Relaxed structures: Ru3Tc on amorphous HfO2

The learned potential PET-MAD made the oxide and the electrode by melting and quenching. DFT then relaxed the atoms toward forces of 0.1 eV/Å.

A periodic stack of oxide and electrode (Hf42O84Ru67Tc22), relaxed in r2SCAN:
215
Lattice="10.5 0 0 0 10.5 0 0 0 26.8057" pbc="T T T"
Hf 3.815 5.543 0.027
Hf 5.305 0.283 0.096
O 10.388 10.124 0.1
O 7.2 9.768 0.545
Hf 6.809 6.741 0.697
O 1.185 2.204 1.006
O 0.173 7.739 1.004
O 5.555 5.483 1.418
O 4.625 9.455 1.375
O 3.31 4.238 1.606
O 0.493 4.666 1.565
O 3.273 6.834 1.619
O 1.962 9.898 1.614
O 5.934 1.197 1.946
O 8.411 6.22 1.977
O 8.84 0.596 2.064
Hf 10.473 9.537 2.146
Hf 10.356 6.351 2.367
O 6.481 7.832 2.465
Hf 1.787 3.339 2.617
Hf 3.303 8.676 2.628
Hf 6.946 9.828 2.595
O 8.839 8.624 3.049
Hf 4.315 5.413 3.072
O 1.071 7.838 3.38
O 2.837 1.768 3.452
O 0.363 0.342 3.617
Hf 4.826 1.592 3.554
O 5.133 3.576 3.725
Hf 7.752 7.056 3.901
O 5.24 10.066 3.902
Hf 9.143 1.412 4.005
O 0.197 3.053 4
O 2.563 4.707 4.059
O 4.063 7.261 4.054
O 9.535 5.942 4.268
O 7.657 0.169 4.403
O 6.196 5.735 4.378
O 2.605 9.688 4.404
O 8.03 3.058 4.491
Hf 1.646 0.962 5.096
Hf 9.522 4.283 5.329
O 6.761 8.132 5.301
O 5.656 1.718 5.446
Hf 1.474 8.278 5.377
Hf 6.273 3.755 5.462
Hf 5.039 7.065 5.803
O 10.063 8.462 5.82
O 10.066 1.197 5.854
Hf 6.14 10.16 5.851
O 2.637 2.442 6.13
O 2.526 6.694 6.09
Hf 2.503 4.487 6.162
O 4.64 4.946 6.237
O 7.852 4.786 6.343
O 0.509 4.513 6.577
O 4.698 8.908 6.577
O 1.482 10.073 6.574
Hf 9.833 9.98 7.056
O 7.761 10.086 7.082
Ru 2.519 7.101 8.109
Ru 3.279 2.268 8.26
Ru 7.439 4.454 8.321
Tc 4.941 4.93 8.333
Ru 4.859 8.135 8.57
Ru 1.837 10.379 8.636
Ru 7.079 0.638 8.708
Ru 10.327 4.457 8.671
Ru 2.42 4.609 8.863
Tc 5.597 2.51 8.956
Ru 7.929 8.536 8.96
Ru 0.477 1.938 9.127
Ru 0.158 8.32 9.226
Ru 8.602 2.564 9.496
Tc 6.465 6.475 9.586
Ru 9.008 6.239 9.729
Ru 4.544 0.008 9.778
Ru 9.412 0.04 9.858
Ru 3.821 6.306 10.165
Ru 1.266 6.364 10.231
Ru 2.795 8.648 10.164
Ru 2.521 1.466 10.514
Tc 3.878 3.688 10.693
Tc 1.019 3.788 10.8
Ru 7.107 10.074 10.927
Ru 6.425 4.079 10.966
Ru 5.324 8.395 11.158
Ru 9.06 8.31 11.271
Ru 9.07 4.126 11.398
Ru 0.808 9.643 11.439
Tc 5.267 1.724 11.487
Ru 0.145 1.63 11.751
Ru 7.76 1.953 11.893
Ru 7.599 6.249 11.976
Tc 10.393 6.122 12.247
Ru 3.592 10.183 12.208
Ru 5.015 5.872 12.288
Ru 2.454 5.208 12.357
Tc 2.339 7.755 12.561
Ru 9.038 10.399 12.684
Ru 2.559 2.584 12.753
Ru 6.027 0.018 13.259
Ru 0.469 3.837 13.342
Ru 7.353 8.405 13.32
Ru 7.479 4.06 13.426
Ru 4.687 8.262 13.613
Ru 4.882 3.694 13.702
Ru 0.083 8.381 13.75
Ru 1.412 0.305 13.755
Tc 9.115 2.147 14.085
Tc 3.971 1.278 14.182
Ru 8.848 6.441 14.353
Ru 3.642 6.013 14.514
Ru 6.306 6.302 14.537
Ru 6.651 1.905 14.627
Ru 1.057 6.066 14.647
Ru 2.486 8.555 14.983
Ru 8.478 10.323 15.116
Ru 2.675 3.705 15.168
Ru 9.463 4.32 15.318
Ru 0.741 2.152 15.508
Ru 5.052 9.991 15.742
Tc 7.44 8.286 15.922
Ru 0.397 9.855 15.928
Ru 6.972 4.227 15.969
Ru 2.657 0.521 16.203
Tc 4.809 7.606 16.182
Tc 4.837 2.691 16.274
Ru 10.058 7.523 16.407
Ru 4.46 5.073 16.748
Ru 8.986 2.287 16.862
Ru 6.921 0.837 16.97
Tc 0.79 4.761 16.96
Tc 2.264 6.879 16.955
Ru 6.685 6.319 17.391
Ru 2.465 2.801 17.571
Ru 8.764 4.842 17.716
Tc 8.889 9.755 17.709
Tc 0.516 0.975 17.794
Ru 3.399 9.149 17.857
Ru 4.569 0.953 18.017
Tc 6.099 9.068 18.033
Ru 6.626 2.972 18.081
Ru 0.932 8.774 18.298
Tc 8.453 7.411 18.528
Tc 4.437 6.914 18.645
Ru 2.773 4.981 18.668
Tc 0.467 6.332 18.753
Tc 2.31 0.433 19.223
O 8.567 0.008 19.727
Hf 6.698 0.7 20.118
O 6.59 2.832 20.106
Hf 4.446 2.927 20.189
O 6.045 9.311 20.294
O 7.839 7.244 20.416
O 0.51 5.467 20.551
O 4.981 6.83 20.602
Hf 1.145 3.506 20.658
O 3.069 4.503 20.676
Hf 10.177 0.099 20.834
O 2.609 1.972 20.774
O 1.732 10.068 21.14
O 10.309 2.084 21.256
O 4.956 1.177 21.379
Hf 9.333 6.276 21.358
O 8.605 4.472 21.565
O 10.063 8.515 21.624
O 5.355 4.135 21.723
Hf 6.432 7.929 21.682
O 7.424 1.331 21.977
Hf 4.156 5.694 22.092
Hf 3.288 0.529 22.165
Hf 7.138 3.359 22.232
Hf 1.508 8.299 22.318
O 2.358 6.535 22.538
O 1.158 3.645 22.696
O 9.987 0.242 22.895
O 7.157 9.441 22.864
O 8.104 7.098 22.975
O 3.273 9.159 23.011
O 10.451 6.233 23.15
O 5.099 7.204 23.214
Hf 10.269 2.222 23.474
Hf 9.092 8.937 23.613
O 2.873 1.566 23.706
O 3.522 4.541 23.677
Hf 6.883 0.69 23.903
O 7.311 4.673 23.907
O 8.277 2.355 23.989
O 5.705 2.468 23.963
Hf 1.542 5.189 24.042
O 0.699 8.692 24.039
Hf 8.913 5.887 24.544
O 10.091 4.042 24.58
Hf 3.876 2.913 24.818
Hf 4.148 8.264 24.768
O 8.432 10.366 24.934
O 5.321 9.941 24.987
O 0.598 1.745 25.317
O 9.217 7.785 25.307
O 2.682 6.746 25.356
Hf 7.085 3.546 25.549
O 2.285 4.057 25.803
O 0.341 5.868 25.795
O 2.515 9.273 25.834
Hf 0.825 7.861 25.918
O 5.131 4.085 26.027
O 6.757 1.507 26.053
O 5.203 7.127 26.187
O 7.782 5.411 26.27
O 3.673 1.429 26.416
Hf 0.275 3.61 26.517
Hf 1.796 0.544 26.629
O 8.867 2.802 26.745
Hf 8.608 0.734 26.78

A periodic stack of oxide and electrode (Hf42O84Ru67Tc22), relaxed in r2SCAN:
215
Lattice="10.5 0 0 0 10.5 0 0 0 26.4643" pbc="T T T"
O 0.643 0.668 0.103
O 6.75 8.953 0.273
O 9.43 8.249 0.419
O 7.341 2.405 0.463
Hf 5.652 3.449 0.459
Hf 6.842 0.429 0.645
O 4.985 1.33 0.602
O 0.986 5.724 0.784
O 3.771 8.854 1.033
Hf 2.506 7.144 1.167
O 2.538 1.061 1.65
O 9.813 3.123 1.704
O 7.029 6.916 1.764
O 4.196 3.418 1.907
O 4.273 6.391 1.948
Hf 5.47 8.209 1.889
O 8.339 0.638 2.033
Hf 0.548 1.432 1.955
O 6.734 4.311 2.036
O 1.423 8.394 2.248
Hf 9.931 8.364 2.418
O 5.865 10.15 2.423
Hf 0.185 4.843 2.509
O 9.395 6.386 2.505
Hf 4.327 1.359 2.638
Hf 7.962 2.726 2.617
O 2.045 5.767 2.995
O 1.311 3.021 3.116
O 0.306 10.414 3.2
Hf 3.851 4.809 3.274
O 6.255 1.874 3.356
Hf 7.185 5.834 3.451
O 8.456 8.905 3.762
O 8.481 4.256 3.909
O 5.745 7.826 3.902
O 3.459 10.424 3.85
Hf 7.27 0.081 4.09
O 3.642 2.503 4.286
O 5.497 5.085 4.386
O 0.294 7.812 4.35
Hf 1.73 9.521 4.422
O 8.646 1.503 4.456
O 0.352 4.885 4.623
O 2.903 7.759 4.7
Hf 1.636 3.161 5.045
O 8.08 6.521 5.156
O 2.958 4.775 5.262
Hf 1.552 6.379 5.3
O 5.605 10.361 5.344
O 1.59 1.179 5.437
Hf 4.692 8.378 5.534
Hf 9.168 8.206 5.641
Hf 3.933 0.963 5.723
Hf 9.009 4.773 5.931
O 10.188 2.961 5.981
O 0.329 9.582 6.025
Hf 9.883 0.915 6.06
O 8.239 10.031 6.098
O 3.164 9.651 6.239
O 10.227 6.53 6.428
O 7.16 4.255 6.454
Hf 5.25 4.525 6.478
O 4.699 6.58 6.593
O 4.627 2.586 6.704
Ru 0.037 3.385 7.979
Ru 0.793 6.444 8.134
Ru 5.68 7.745 8.117
Ru 8.045 6.93 8.163
Ru 0.57 9.464 8.209
Tc 8.169 9.603 8.226
Tc 3.404 6.551 8.347
Ru 3.343 9.451 8.275
Ru 4.254 1.862 8.551
Ru 2.116 4.258 8.748
Ru 9.778 1.126 8.833
Tc 1.957 1.193 9.181
Ru 9.254 5.042 9.237
Ru 4.884 4.566 9.273
Ru 5.465 10.314 9.492
Tc 9.648 8.027 9.645
Ru 1.859 8.011 9.79
Ru 6.856 5.46 10.009
Ru 7.757 0.613 10.148
Ru 4.415 7.995 10.245
Tc 7.15 8.175 10.26
Ru 5.831 2.303 10.482
Ru 0.433 3.121 10.486
Ru 8.257 3.192 10.522
Tc 3.261 3.134 10.595
Ru 0.606 5.726 10.743
Tc 0.524 10.283 10.653
Ru 3.182 5.729 10.846
Ru 3.316 10.191 10.843
Ru 0.101 8.047 11.943
Ru 9.639 1.421 12.033
Ru 1.854 1.464 12.036
Ru 8.419 6.609 12.007
Ru 8.467 9.488 12.008
Ru 5.702 6.631 12.101
Ru 5.714 9.507 12.094
Ru 2.523 8.106 12.272
Tc 4.624 1.482 12.487
Ru 1.778 4.029 12.505
Ru 4.532 4.106 12.482
Ru 9.62 4.065 12.47
Tc 7.123 1.343 12.647
Ru 7.054 4.318 12.557
Tc 0.418 6.044 13.443
Ru 3.217 6.037 13.475
Tc 0.56 10.164 13.483
Ru 3.23 10.272 13.629
Ru 7.018 8.014 13.772
Ru 0.391 2.251 14.114
Ru 4.537 8.114 14.052
Tc 3.064 2.553 14.218
Tc 9.432 8.037 14.293
Tc 8.305 2.94 14.374
Ru 8.848 0.351 14.456
Ru 8.499 5.556 14.486
Ru 5.696 3.003 14.552
Ru 5.721 5.682 14.582
Tc 6.009 10.377 14.558
Ru 1.712 8.071 14.767
Ru 1.851 4.904 15.244
Tc 1.839 0.42 15.681
Ru 9.954 4.001 16.102
Ru 0.039 6.604 16.146
Ru 3.565 6.645 16.144
Ru 3.852 9.459 16.104
Ru 7.812 9.332 16.169
Ru 4.421 1.461 16.294
Ru 7.024 1.547 16.282
Tc 4.214 4.104 16.278
Ru 5.864 7.909 16.287
Ru 10.403 9.356 16.28
Ru 7.28 4.135 16.414
Ru 9.99 1.426 16.482
Tc 1.717 2.784 16.519
Ru 8.057 6.751 16.741
Ru 5.673 5.781 17.422
Ru 1.835 8.091 17.392
Ru 1.958 5.388 17.758
Ru 5.643 10.304 17.783
Ru 8.555 2.733 17.988
Tc 5.676 2.724 18.126
Ru 8.621 10.422 18.059
Ru 2.95 0.063 18.16
Ru 9.814 5.274 18.243
Ru 9.914 7.806 18.333
Ru 4.227 8.008 18.27
Tc 0.617 0.046 18.549
Tc 3.016 2.594 18.461
Tc 3.944 4.795 18.938
O 9.643 1.661 19.482
O 7.106 10.347 19.544
Hf 7.214 5.452 19.629
O 2.346 2.297 20.347
O 5.663 2.316 20.305
O 4.744 7.829 20.268
Hf 7.76 1.708 20.451
O 0.792 0.035 20.638
O 5.294 5.219 20.607
O 2.55 5.535 20.574
O 0.104 4.1 20.667
O 7.438 7.188 20.654
Hf 4.028 1.259 20.83
O 7.521 3.85 20.89
Hf 6.129 9.211 20.952
Hf 0.424 2.167 21.068
O 10.19 7.231 21.116
O 4.413 10.025 21.538
Hf 3.935 6.566 21.574
Hf 0.772 5.594 21.695
Hf 0.628 8.961 21.803
O 6.908 0.544 21.974
O 9.135 1.716 21.991
Hf 5.739 3.747 22.021
O 2.186 7.611 22.151
O 4.188 2.373 22.503
Hf 8.359 7.246 22.481
O 6.635 8.502 22.761
O 9.38 8.979 22.75
O 1.261 2.181 22.932
O 4.171 4.827 22.912
O 9.339 5.47 22.936
O 6.658 5.538 23.201
O 1.66 4.884 23.37
O 4.404 7.356 23.478
Hf 7.917 1.204 23.616
O 6.824 2.942 23.56
O 1.231 9.654 23.625
Hf 2.895 3.212 23.906
Hf 8.167 4.43 24.248
O 0.55 7.201 24.235
Hf 2.575 8.092 24.223
O 9.22 2.75 24.461
Hf 5.022 5.661 24.618
O 8.216 7.801 24.625
Hf 5.884 8.881 24.628
O 9.418 0.25 24.669
Hf 0.457 1.677 24.762
O 6.688 0.237 24.947
O 3.981 9.485 24.906
O 2.637 1.424 24.984
Hf 10.086 8.865 24.959
Hf 0.791 5.433 25.27
O 1.207 3.473 25.388
O 4.292 3.881 25.367
O 2.866 6.437 25.523
O 9.248 5.461 25.706
O 5.778 7.159 25.7
O 6.711 4.905 25.754
O 1.61 8.778 26.001
Hf 7.834 6.871 26.388
Hf 2.769 10.477 26.38

A periodic stack of oxide and electrode (Hf42O84Ru67Tc22), relaxed in r2SCAN:
215
Lattice="10.5 0 0 0 10.5 0 0 0 26.0562" pbc="T T T"
O 6.217 1.091 0.18
Hf 1.348 4.071 0.166
Hf 2.379 10.008 0.349
Hf 5.838 9.593 0.672
O 6.95 7.834 0.96
O 8.214 2.399 1.093
O 3.97 0.386 1.151
Hf 9.91 1.055 1.192
O 7.144 5.223 1.163
O 10.433 3.321 1.317
O 1.751 5.831 1.278
O 9.556 6.208 1.27
O 2.824 3.45 1.447
O 4.317 6.139 1.495
O 5.19 2.836 1.729
O 2.326 8.495 1.737
O 10.052 9.292 1.856
Hf 8.664 4.278 2.135
Hf 0.466 7.442 2.115
O 7.285 10.231 2.115
O 1.594 0.772 2.243
Hf 6.665 1.634 2.318
Hf 6.061 6.766 2.434
O 5.01 8.628 2.389
Hf 3.501 1.82 2.587
Hf 3.06 5.267 2.987
O 9.514 0.964 3.196
Hf 8.654 9.434 3.44
O 5.106 0.981 3.614
O 7.612 2.909 3.566
O 7.027 5.323 3.645
O 1.879 6.919 3.613
Hf 3.447 8.376 3.599
O 9.661 5.023 3.712
O 7.395 7.846 3.707
O 9.894 7.705 3.875
O 4.428 3.842 4.091
O 4.405 6.572 4.082
Hf 0.877 0.716 4.153
O 2.511 1.856 4.349
O 1.869 4.312 4.268
O 1.927 9.481 4.476
O 7.502 0.139 4.843
Hf 8.399 6.436 4.819
O 9.996 9.858 5.145
O 10.458 2.334 5.158
Hf 6.192 4.301 5.223
O 4.657 8.942 5.249
Hf 8.44 2.004 5.345
Hf 0.182 4.346 5.419
Hf 5.505 0.292 5.576
Hf 0.739 8.12 5.586
Hf 3.209 3.295 5.723
O 8.4 4.149 5.802
O 6.403 2.364 5.892
O 6.595 6.31 5.929
O 10.219 6.295 5.969
O 2.57 7.383 6.235
O 3.974 1.475 6.275
Hf 4.619 7.155 6.383
O 4.526 4.854 6.482
O 1.736 4.162 6.716
Tc 8.544 9.949 6.729
Ru 7.458 7.426 7.497
Ru 9.021 3.436 7.798
Ru 6.947 1.594 7.889
Ru 9.588 6.02 8.097
Ru 1.811 7.935 8.123
Tc 6.213 9.463 8.111
Ru 4.18 0.885 8.167
Tc 9.53 0.992 8.231
Ru 9.823 8.649 8.352
Ru 1.592 5.17 8.494
Ru 1.36 0.136 8.612
Ru 7.208 4.997 8.628
Tc 4.484 4.943 8.654
Tc 3.801 9.08 8.999
Tc 5.346 2.767 9.37
Ru 2.808 3.096 9.434
Ru 5.548 7.286 9.359
Ru 0.196 2.859 9.708
Tc 8.048 10.097 9.677
Ru 8.2 7.286 9.925
Tc 8.071 2.4 10.048
Ru 3.073 6.605 10.006
Ru 0.398 6.845 10.047
Ru 5.574 0.139 10.492
Ru 2.965 0.655 10.455
Ru 9.115 4.893 10.503
Ru 1.412 9.069 10.704
Ru 10.479 0.64 10.843
Tc 6.312 4.797 10.803
Ru 1.285 4.706 10.92
Tc 3.82 4.468 11.501
Tc 3.915 8.942 11.517
Ru 5.309 2.338 11.791
Ru 6.771 8.724 11.824
Ru 9.351 8.902 11.823
Ru 2.293 2.421 11.921
Ru 5.037 6.677 11.95
Tc 7.752 0.658 12.061
Ru 10.263 2.917 12.343
Ru 7.694 3.258 12.382
Ru 7.644 6.382 12.362
Ru 2.324 6.916 12.401
Ru 10.259 6.437 12.473
Ru 2.342 0.004 12.877
Ru 5.258 10.37 13.136
Ru 10.161 0.391 13.428
Ru 1.534 4.491 13.43
Ru 0.756 8.556 13.599
Ru 6.056 4.763 13.694
Ru 3.864 3.227 13.79
Ru 9.037 4.768 13.96
Ru 5.972 7.64 14.125
Ru 6.199 2.055 14.219
Ru 3.755 5.886 14.192
Ru 7.665 9.798 14.198
Ru 3.481 8.708 14.334
Tc 8.78 2.121 14.405
Ru 1.478 2.205 14.408
Ru 8.949 7.572 14.39
Ru 0.773 6.307 14.838
Ru 3.634 0.824 15.146
Ru 1.207 10.421 15.458
Ru 0.17 3.903 15.821
Tc 5.543 9.58 15.813
Ru 2.597 4.317 15.898
Tc 5.757 5.817 15.936
Ru 7.385 3.939 16.003
Tc 4.84 2.91 16.318
Tc 7.098 1.095 16.387
Tc 9.027 5.883 16.399
Ru 3.046 6.935 16.388
Ru 0.727 8.146 16.479
Tc 8.933 9.767 16.481
Tc 10.001 1.712 16.572
Ru 7.21 7.769 16.554
Ru 3.077 9.51 16.921
Ru 2.202 1.715 17.047
Ru 0.834 5.771 17.464
Ru 4.785 0.831 17.58
Ru 4.258 4.899 17.661
Tc 4.944 7.669 17.675
Ru 0.504 10.216 17.893
Ru 9.352 3.74 18.01
Tc 9.23 7.799 18.009
Ru 6.674 2.849 18.148
Ru 7.146 5.63 18.085
Ru 6.853 9.767 18.181
Ru 8.717 0.992 18.476
O 2.071 2.613 19.518
O 1.275 6.162 19.493
O 4.336 7.618 19.625
O 3.9 4.457 19.668
O 0.787 9.92 19.923
Hf 4.294 2.429 20.037
O 9.4 7.713 20.049
O 6.503 2.988 20.14
O 10.16 3.748 20.08
Hf 0.573 1.39 20.223
O 6.873 5.878 20.219
Hf 0.907 7.93 20.405
O 6.473 9.85 20.412
Hf 1.689 4.442 20.459
O 3.462 0.613 20.587
O 9.006 1.334 20.556
Hf 8.191 4.219 20.577
Hf 7.461 7.958 20.631
Hf 4.757 5.949 20.798
Hf 4.38 9.338 20.767
Hf 7.177 1.264 21.467
O 2.513 8.699 21.517
O 2.884 5.852 21.564
O 5.263 1.717 21.787
O 5.577 7.651 21.797
O 3.143 3.206 21.908
O 1.3 1.395 22.111
O 8.534 5.599 22.123
O 7.686 3.187 22.288
O 8.081 8.662 22.305
O 0.859 4.634 22.358
O 0.437 7.478 22.373
O 5.147 4.984 22.585
Hf 3.524 1.227 22.779
O 4.578 9.819 22.769
O 7.672 0.712 23.322
Hf 2.848 4.73 23.289
Hf 6.992 4.82 23.419
Hf 10.135 5.893 23.422
Hf 1.738 8.693 23.442
O 0.026 9.947 23.56
Hf 5.272 8.14 23.801
O 3.379 7.155 23.868
Hf 0.61 1.425 24.021
Hf 8.637 9.381 24.043
O 2.478 10.495 24.176
O 4.249 2.064 24.418
O 6.481 6.544 24.438
O 1.814 3.058 24.508
O 9.573 2.46 24.588
O 8.725 5.05 24.665
O 1.282 5.62 24.745
O 9.317 7.582 24.666
O 6.652 9.197 24.833
O 6.515 3.525 24.917
Hf 7.736 1.828 25.03
O 3.706 4.858 25.257
O 1.595 8.277 25.453
O 8.816 0.181 25.75
O 4.265 8.589 25.741
Hf 4.772 3.218 25.844
Hf 8.056 6.551 25.907
Hf 3.058 6.838 25.942
O 0.945 0.867 25.965

A periodic stack of oxide and electrode (Hf42O84Ru67Tc22), relaxed in r2SCAN:
215
Lattice="10.5 0 0 0 10.5 0 0 0 26.0952" pbc="T T T"
Hf 5.397 4.79 0.081
O 4.453 0.785 0.211
Hf 3.219 7.429 0.346
Hf 2.928 2.251 0.456
Hf 7.132 7.522 0.529
O 1.024 1.604 0.73
O 6.946 0.198 0.992
O 8.995 6.465 0.99
O 8.708 3.249 1.105
O 5.227 8.153 1.081
O 1.447 6.738 1.284
O 0.379 9.662 1.365
O 3.954 5.78 1.502
O 6.679 5.724 1.627
O 2.944 9.094 1.554
Hf 6.994 2.246 1.708
Hf 8.935 9.938 1.829
Hf 4.859 10.066 1.795
O 5.24 3.448 1.905
O 2.7 3.467 2.172
Hf 8.794 4.964 2.253
O 3.189 0.925 2.488
O 0.192 4.215 2.498
Hf 2.029 5.356 2.526
O 7.771 8.379 2.453
O 8.543 1.175 2.777
Hf 1.613 10.098 2.903
O 5.761 1.233 3.136
Hf 5.359 5.306 3.126
O 7.371 3.868 3.308
Hf 4.05 2.455 3.602
O 4.874 9.406 3.72
O 0.763 1.317 3.834
O 10.103 9.567 3.777
O 3.465 6.061 3.948
O 8.904 6.109 3.964
Hf 0.65 3.218 4.266
O 5.997 6.866 4.27
O 1.002 5.5 4.375
Hf 7.784 7.842 4.368
O 2.196 8.891 4.514
O 5.26 3.951 4.63
Hf 9.137 0.82 4.718
O 2.621 3.442 4.765
O 7.695 9.806 4.751
Hf 4.171 7.901 4.893
O 9.315 2.945 5
Hf 5.813 0.15 5.157
O 4.163 1.327 5.269
Hf 7.199 3.607 5.422
O 7.272 1.6 5.559
Hf 2.536 5.2 5.828
Hf 9.934 5.848 5.816
O 9.286 7.801 5.821
Hf 0.543 8.874 5.812
O 5.493 8.854 6.089
O 10.29 0.192 6.264
O 0.753 4.214 6.422
O 8.118 5.13 6.356
O 3.772 6.699 6.425
O 1.114 6.931 6.468
Ru 4.102 1.51 7.323
Ru 6.722 1.795 7.724
Ru 5.157 3.887 7.998
Ru 5.555 9.659 7.982
Ru 9.252 2.104 8.12
Ru 0.702 0.471 8.174
Tc 3.478 6.199 8.335
Ru 1.396 8.043 8.303
Tc 1.218 3.708 8.362
Ru 7.475 4.867 8.383
Ru 3.238 9.977 8.403
Ru 7.659 8.231 9.09
Ru 2.517 1.677 9.426
Tc 5.521 6.375 9.368
Ru 9.675 4.361 9.565
Ru 5.163 2.081 9.697
Ru 3.347 4.073 9.726
Ru 9.383 10.236 9.737
Ru 6.883 0.138 9.901
Ru 1.446 5.73 9.945
Tc 10.207 7.897 9.938
Ru 7.693 2.581 9.984
Ru 3.22 7.976 10.093
Ru 0.059 2.064 10.243
Tc 1.571 9.933 10.341
Ru 8.07 6.175 10.525
Ru 5.646 8.56 10.509
Ru 5.978 4.35 10.634
Tc 4.159 0.023 10.882
Ru 3.706 5.783 11.687
Ru 8.256 8.656 11.668
Ru 8.575 0.972 11.775
Ru 1.445 3.824 11.816
Tc 10.154 5.902 11.784
Ru 1.483 7.556 11.899
Ru 2.021 1.325 12.006
Ru 3.979 3.152 12.044
Ru 8.458 3.795 12.022
Ru 6.094 1.67 12.134
Ru 6.188 6.704 12.153
Tc 0.062 9.796 12.4
Ru 4.021 8.18 12.619
Tc 6.11 9.753 12.725
Ru 10.342 2.122 12.986
Ru 6.17 4.218 13.122
Tc 3.957 0.593 13.48
Ru 9.807 7.619 13.687
Ru 8.078 5.709 13.803
Ru 10.457 4.629 13.85
Tc 2.346 5.98 14.047
Tc 8.431 10.413 14.028
Ru 1.888 8.634 14.102
Ru 7.88 2.441 14.22
Ru 2.447 3.01 14.232
Tc 4.749 6.32 14.314
Ru 7.124 8.056 14.316
Ru 1.453 0.593 14.366
Ru 5.049 2.66 14.569
Tc 6.147 0.501 15.102
Ru 4.414 8.965 15.069
Tc 10.264 9.507 15.373
Ru 0.119 2.404 15.514
Ru 6.449 5.054 15.774
Ru 8.871 4.177 15.904
Ru 1.234 4.717 16.031
Ru 0.82 7.221 15.985
Ru 3.599 0.897 16.103
Ru 3.881 4.266 16.086
Tc 8.632 6.748 16.069
Ru 8.508 1.15 16.502
Ru 5.911 7.476 16.546
Ru 7.803 9.264 16.554
Ru 6.608 2.724 16.698
Tc 3.331 6.654 16.653
Tc 2.472 9.113 16.755
Ru 0.815 0.535 17.037
Ru 2.11 2.664 17.153
Ru 5.581 10.389 17.452
Tc 9.998 8.58 17.67
Tc 10.11 3.109 17.867
Ru 10.226 5.641 17.898
Ru 4.593 2.469 17.98
Ru 7.742 4.866 18.069
Ru 5.197 5.651 18.207
Ru 2.661 4.79 18.326
Tc 7.693 7.493 18.32
Ru 4.287 8.358 18.322
Tc 1.62 7.311 18.503
Ru 2.953 0.498 18.565
Hf 10.424 0.491 19.497
O 9.356 2.217 19.457
O 0.368 8.973 19.498
Hf 7.285 1.882 19.823
O 5.309 2.405 19.932
O 7.516 3.965 19.908
O 8.09 7.831 20.387
O 4.295 8.372 20.378
O 6.199 10.482 20.429
O 2.756 4.46 20.491
O 5.294 5.357 20.451
Hf 3.635 6.502 20.507
O 2.97 1.323 20.632
O 1.529 6.739 20.62
O 8.675 0.153 20.658
Hf 0.73 4.64 20.797
Hf 10.154 7.636 20.799
Hf 7.293 5.706 20.942
Hf 4.276 10.285 21.025
Hf 4.094 3.145 21.316
O 9.48 5.761 21.273
O 0.551 0.896 21.357
Hf 7.243 9.288 21.642
O 7.398 2.083 21.913
O 10.15 3.342 21.903
O 6.624 7.25 22.261
O 0.34 8.493 22.346
Hf 9.348 1.481 22.35
O 2.772 9.704 22.535
O 3.612 6.782 22.596
Hf 2.039 1.177 22.686
O 4.272 1.271 22.667
O 2.454 3.133 22.699
O 7.566 4.721 22.739
O 5.419 9.388 22.708
O 1.083 5.332 22.787
O 5.025 3.903 22.926
O 8.363 10.153 23.149
Hf 9.516 4.911 23.328
Hf 1.98 7.926 23.288
Hf 6.693 3.02 23.629
Hf 5.366 7.361 23.801
O 0.258 1.14 23.884
O 9.41 6.831 23.946
O 8.832 2.818 24.09
Hf 2.673 4.653 24.13
Hf 4.509 0.017 24.289
O 6.298 1.073 24.345
O 3.716 8.545 24.711
O 2.556 0.741 24.765
O 1.84 6.441 24.907
O 4.204 5.993 24.983
O 0.979 8.656 24.996
O 6.354 8.824 24.985
Hf 7.694 10.312 25.027
O 6.589 6.242 25.163
O 10.017 4.834 25.328
O 1.572 3.473 25.353
O 3.968 3.543 25.436
Hf 0.728 0.027 25.557
Hf 10.34 6.927 25.63
O 6.624 3.295 25.718
Hf 10.088 2.862 25.771
O 9.281 0.748 25.997
O 8.733 8.753 26.087
